Relaxed crystal structures

Cu4SeS3 (P4mm), relaxed in r2SCAN+rVV10:
{"group": "P4mm", "cell": {"a": 5.259, "c": 5.046}, "sites": [["Cu", "4d", 0.253, 0.253, 0.5], ["Se", "1a", 0, 0, 0.7982], ["S", "1b", 0.5, 0.5, 0.7698], ["S", "2c", 0.5, 0, 0.2368]]}

Nb3SeS4 (P-6m2), relaxed in r2SCAN+rVV10:
{"group": "P-6m2", "cell": {"a": 3.352, "c": 15.566}, "sites": [["Nb", "2g", 0, 0, 0.1149], ["Nb", "1b", 0, 0, 0.5], ["Se", "1c", "1/3", "2/3", 0], ["S", "2h", "1/3", "2/3", 0.213], ["S", "2i", "2/3", "1/3", 0.4002]]}

Nb3SeS4 (P3m1), relaxed in r2SCAN+rVV10:
{"group": "P3m1", "cell": {"a": 3.344, "c": 31.464}, "sites": [["Nb", "1a", 0, 0, 0], ["S", "1c", "2/3", "1/3", 0.0525], ["Nb", "1a", 0, 0, 0.1039], ["Se", "1c", "2/3", "1/3", 0.1584], ["S", "1b", "1/3", "2/3", 0.2557], ["Nb", "1a", 0, 0, 0.3052], ["S", "1b", "1/3", "2/3", 0.3547], ["S", "1a", 0, 0, 0.451], ["Nb", "1b", "1/3", "2/3", 0.5005], ["S", "1a", 0, 0, 0.55], ["S", "1c", "2/3", "1/3", 0.6454], ["Nb", "1a", 0, 0, 0.6949], ["S", "1c", "2/3", "1/3", 0.7444], ["Se", "1b", "1/3", "2/3", 0.8416], ["Nb", "1a", 0, 0, 0.8961], ["S", "1b", "1/3", "2/3", 0.9475]]}
